Relaxed structures from a DFT study of the aqueous equilibrium [Sn(OH)4(H2O)2] + NO3⁻ + H⁺ ⇌ [Sn(NO3)(OH)3(H2O)2] + H2O; ligand, in any protonation state: nitrate

They can include metastable forms and fragments. Learned potentials proposed many of the starting structures.

A dissolved species (7 H, 1 N, 8 O and 1 Sn atoms, singlet), relaxed in B3LYP-D4 in a continuum of water:
17
pbc="F F F"
Sn -0.157 -0.323 -0.511
O -0.2 1.284 1.087
N 0.633 1.495 2.048
O 0.243 2.14 3.014
O 1.794 1.064 1.962
O -2.371 -0.223 -0.222
O -0.124 -1.52 1.089
O 2.04 -0.051 -0.475
O -0.118 -1.776 -1.891
O -0.376 1.207 -1.772
H 0.001 -2.442 0.809
H -2.797 -1.04 0.097
H 2.551 -0.877 -0.547
H -0.346 2.059 -1.308
H -0.145 -1.412 -2.791
H 2.253 0.342 0.41
H -2.88 0.072 -0.999

A dissolved species (5 H, 1 N, 7 O and 1 Sn atoms, singlet), relaxed in B3LYP-D4 in a continuum of water:
14
pbc="F F F"
Sn 0.478 -0.431 -0.054
O -0.511 0.376 1.856
N -1.703 0.154 1.459
O -1.785 -0.333 0.278
O -2.674 0.382 2.138
O 2.196 0.326 0.601
O -0.05 1.677 -0.654
O 0.416 -0.984 -1.964
O 0.529 -2.236 0.797
H 2.918 0.141 -0.023
H -0.72 1.766 -1.355
H 0.72 2.202 -0.939
H 0.331 -0.218 -2.556
H -0.145 -2.822 0.415

A dissolved species (7 H, 1 N, 8 O and 1 Sn atoms, singlet), relaxed in B3LYP-D4 in a continuum of water:
17
pbc="F F F"
Sn -0.201 -0.291 -0.561
O -0.125 1.371 0.999
N 0.781 1.635 1.875
O 0.465 2.32 2.841
O 1.939 1.212 1.714
O -2.387 -0.114 -0.151
O -0.111 -1.427 1.086
O 1.999 -0.072 -0.635
O -0.282 -1.665 -2.017
O -0.439 1.207 -1.85
H 0.001 -2.36 0.841
H -2.944 0.097 -0.922
H 2.486 -0.915 -0.663
H -0.401 2.068 -1.404
H -0.238 -2.566 -1.657
H 2.253 0.378 0.212
H -2.797 -0.879 0.292

A dissolved species (7 H, 1 N, 8 O and 1 Sn atoms, singlet), relaxed in B3LYP-D4 in a continuum of water:
17
pbc="F F F"
Sn -0.17 -0.58 -0.1
O -0.095 1.205 1.297
N 0.596 2.279 1.137
O 0.157 3.325 1.601
O 1.686 2.223 0.542
O -2.367 -0.298 0.09
O -0.215 -1.469 1.686
O 2.029 -0.371 -0.064
O -0.151 -2.287 -1.16
O -0.391 0.775 -1.557
H -0.295 -2.43 1.57
H -2.834 -0.972 0.615
H 2.213 0.591 0.09
H 0.453 0.936 -2.008
H -0.237 -2.107 -2.11
H 2.485 -0.627 -0.887
H -2.865 -0.194 -0.741

A dissolved species (7 H, 1 N, 8 O and 1 Sn atoms, singlet), relaxed in B3LYP-D4 in a continuum of water:
17
pbc="F F F"
Sn -0.192 -0.297 0.442
O 1.269 0.956 -0.735
N 1.188 1.323 -1.966
O 0.475 0.684 -2.756
O 1.845 2.297 -2.318
O -0.542 -1.426 -1.428
O 1.496 -1.285 0.838
O -1.379 -1.464 1.567
O -1.461 1.113 -0.192
O 0.404 1.138 2.043
H -0.218 -0.842 -2.159
H -0.047 -2.263 -1.492
H 1.305 -2.027 1.436
H -2.31 -1.196 1.508
H -2.377 0.857 0.006
H 0.863 0.747 2.808
H -0.318 1.686 2.4

A dissolved species (7 H, 1 N, 8 O and 1 Sn atoms, singlet), relaxed in B3LYP-D4 in a continuum of water:
17
pbc="F F F"
Sn -0.244 0.513 -0.078
O 2.022 -1.911 0.776
N 1.125 -2.406 0.072
O 1.013 -3.617 -0.085
O 0.287 -1.64 -0.533
O 1.856 0.751 0.569
O -2.244 -0.215 -0.743
O -0.729 2.445 0.181
O 0.227 0.679 -2.011
O -0.677 -0.28 1.705
H 2.195 -0.171 0.708
H 2.443 1.175 -0.083
H -2.955 -0.164 -0.078
H -2.593 0.19 -1.557
H -0.991 2.63 1.098
H 0.092 1.597 -2.3
H -0.826 0.423 2.358

A dissolved species (7 H, 1 N, 8 O and 1 Sn atoms, singlet), relaxed in B3LYP-D4 in a continuum of water:
17
pbc="F F F"
Sn -0.043 0.268 -0.127
O 1.681 -1.415 0.303
N 0.954 -2.414 0.028
O 1.369 -3.559 0.096
O -0.235 -2.149 -0.323
O 1.845 1.293 0.646
O -2.097 -0.253 -0.982
O -0.688 2.173 -0.328
O 0.784 0.093 -1.927
O -0.62 -0.225 1.719
H 1.675 2.197 0.964
H 2.328 0.841 1.36
H -2.736 0.477 -0.901
H -2.538 -1.039 -0.615
H -1.313 2.414 0.375
H 0.354 0.716 -2.535
H -0.719 0.584 2.249

A dissolved species (7 H, 1 N, 8 O and 1 Sn atoms, singlet), relaxed in B3LYP-D4 in a continuum of water:
17
pbc="F F F"
Sn 0.613 -0.215 -0.082
O -1.236 0.974 0.533
N -2.444 0.879 0.104
O -3.218 1.795 0.357
O -2.798 -0.127 -0.536
O 0.7 -0.71 1.85
O 0.197 0.614 -1.848
O 1.562 1.725 0.477
O -0.769 -1.867 -0.563
O 2.273 -1.191 -0.638
H -1.672 -1.456 -0.598
H -0.062 -0.362 2.34
H 0.784 0.251 -2.532
H 2.239 1.682 1.176
H 1.951 2.231 -0.259
H -0.804 -2.579 0.101
H 2.684 -1.644 0.116

A dissolved species (5 H, 1 N, 7 O and 1 Sn atoms, singlet), relaxed in B3LYP-D4 in a continuum of water:
14
pbc="F F F"
Sn -0.227 -0.091 0.238
O 1.317 1.316 0.805
N 2.095 1.81 -0.127
O 1.869 1.508 -1.297
O 2.998 2.547 0.235
O -0.775 0.037 2.132
O -1.175 1.025 -1.089
O 1.155 -1.42 -0.249
O -1.907 -1.523 -0.131
H -0.552 1.611 -1.553
H -1.856 -2.388 0.313
H 0.751 -2.264 -0.511
H -1.591 -0.462 2.303
H -2.102 -1.706 -1.069

A dissolved species (7 H, 1 N, 8 O and 1 Sn atoms, singlet), relaxed in B3LYP-D4 in a continuum of water:
17
pbc="F F F"
Sn -0.352 -0.126 0.046
O 1.18 -0.39 -1.514
N 2.214 -1.166 -1.36
O 2.415 -1.687 -0.262
O 2.939 -1.332 -2.334
O -0.844 -2.071 0.194
O -1.879 0.557 1.524
O 0.106 2.058 -0.31
O 0.92 0.111 1.571
O -1.678 0.3 -1.385
H -0.269 -2.531 0.826
H -1.547 1.032 2.307
H -2.606 1.094 1.161
H 0.453 2.537 0.463
H -0.621 2.597 -0.668
H 1.685 -0.471 1.424
H -2.116 -0.513 -1.683

A dissolved species (7 H, 1 N, 8 O and 1 Sn atoms, singlet), relaxed in B3LYP-D4 in a continuum of water:
17
pbc="F F F"
Sn -0.102 0.555 0.018
O 0.75 -1.506 0.418
N 0.597 -2.583 -0.268
O 1.429 -3.473 -0.136
O -0.384 -2.701 -1.022
O 1.896 1.13 0.83
O -1.878 -0.5 -0.758
O -0.791 2.402 -0.37
O 0.812 0.27 -1.732
O -0.682 0.301 1.916
H 2.475 1.628 0.225
H 1.885 1.617 1.673
H -2.621 -0.561 -0.132
H -1.573 -1.428 -0.936
H -1.298 2.759 0.378
H 0.563 0.969 -2.358
H -1.078 1.12 2.255

A dissolved species (7 H, 1 N, 8 O and 1 Sn atoms, singlet), relaxed in B3LYP-D4 in a continuum of water:
17
pbc="F F F"
Sn -0.304 0.469 -0.05
O 2.442 -1.566 0.006
N 1.411 -2.26 0.021
O 1.44 -3.476 -0.128
O 0.267 -1.703 0.215
O 1.747 0.956 0.627
O -2.193 -0.502 -0.728
O -0.845 2.381 -0.353
O 0.404 0.134 -1.885
O -0.938 0.173 1.824
H 1.815 1.207 1.566
H 2.27 0.122 0.515
H -2.425 -0.363 -1.664
H -2.99 -0.299 -0.208
H -1.232 2.772 0.447
H 0.481 0.971 -2.371
H -1.35 0.984 2.166

A dissolved species with 12 outer waters (31 H, 1 N, 20 O and 1 Sn atoms, singlet), relaxed in B3LYP-D4 in a continuum of water:
53
pbc="F F F"
Sn 0.444 0.582 -0.72
O 1.84 0.156 -2.417
N 2.339 -0.984 -2.763
O 2.084 -1.995 -2.098
O 3.061 -1.007 -3.755
O -0.069 -1.362 -0.371
O -0.852 1.377 0.738
O 1.045 2.649 -1.134
O 2.016 0.624 0.547
O -0.962 0.908 -2.14
H 0.59 -1.914 -0.831
H -0.48 1.694 1.618
H -1.778 0.966 0.909
H 1.372 3.104 -0.308
H 0.326 3.193 -1.564
H 2.727 -0.023 0.309
H -0.938 0.187 -2.815
O -1.057 -1.363 -3.754
H -1.613 -1.815 -3.085
H -1.609 -1.319 -4.549
O -3.216 0.474 1.129
H -3.212 -0.495 1.333
H -3.531 0.523 0.196
O -3.559 0.462 -1.565
H -4.15 0.896 -2.198
H -2.635 0.742 -1.799
O -2.478 -2.168 -1.364
H -2.997 -1.344 -1.469
H -1.61 -1.86 -0.995
O 3.996 -1.245 0.21
H 3.586 -1.945 -0.321
H 3.942 -1.559 1.146
O 0.153 2.164 3.041
H 0.595 1.311 3.283
H -0.499 2.344 3.736
O 1.456 -0.231 3.041
H 0.76 -0.91 2.881
H 1.67 0.088 2.121
O -0.403 -2.131 2.175
H -0.014 -3.012 2.287
H -0.218 -1.881 1.227
O -1.016 3.578 -2.538
H -1.75 3.961 -2.035
H -1.185 2.602 -2.545
O -3.108 -2.261 1.476
H -2.186 -2.307 1.819
H -3.005 -2.411 0.513
O 2.139 3.254 1.242
H 1.447 3.219 1.931
H 2.353 2.299 1.114
O 3.746 -1.807 2.903
H 2.922 -1.289 3.069
H 3.524 -2.72 3.14

A dissolved species with 12 outer waters (31 H, 1 N, 20 O and 1 Sn atoms, singlet), relaxed in B3LYP-D4 in a continuum of water:
53
pbc="F F F"
Sn 0.329 -0.578 0.414
O 2.364 -2.953 1.478
N 1.509 -3.495 0.781
O 1.474 -4.706 0.569
O 0.584 -2.776 0.228
O 2.283 0.009 1.162
O -1.648 -1.257 -0.124
O -0.196 1.378 0.188
O 1.083 -0.687 -1.467
O -0.081 -0.831 2.37
H 3.117 -0.165 0.615
H 2.273 0.959 1.458
H -2.343 -0.521 -0.195
H -1.773 -1.903 -0.902
H -0.938 1.623 0.786
H 1.374 0.194 -1.756
H -0.88 -1.387 2.498
O -2.285 2.103 1.983
H -2.446 3.058 1.973
H -1.649 1.949 2.723
O 3.191 -2.374 -1.764
H 2.379 -1.809 -1.723
H 3.433 -2.41 -2.701
O 1.644 2.539 1.877
H 1.121 2.298 2.676
H 0.995 2.376 1.151
O 2.467 5.181 1.956
H 1.676 5.72 1.805
H 2.143 4.249 1.924
O -0.217 1.483 3.674
H -0.239 1.365 4.635
H -0.152 0.567 3.277
O -1.64 1.925 -2.012
H -0.996 1.747 -1.271
H -1.647 2.887 -2.128
O 4.452 -0.583 -0.165
H 4.795 0.148 -0.702
H 4.119 -1.254 -0.816
O -1.948 -2.931 -2.075
H -2.836 -2.884 -2.46
H -1.335 -2.548 -2.764
O -0.17 -1.725 -3.666
H 0.316 -1.376 -2.88
H -0.663 -0.938 -4
O -1.54 0.566 -4.397
H -1.577 1.057 -3.539
H -2.465 0.386 -4.622
O -3.389 0.686 -0.22
H -3.143 1.157 0.605
H -2.966 1.221 -0.929
O -2.393 -2.479 2.344
H -3.192 -2.073 2.713
H -2.371 -2.187 1.411
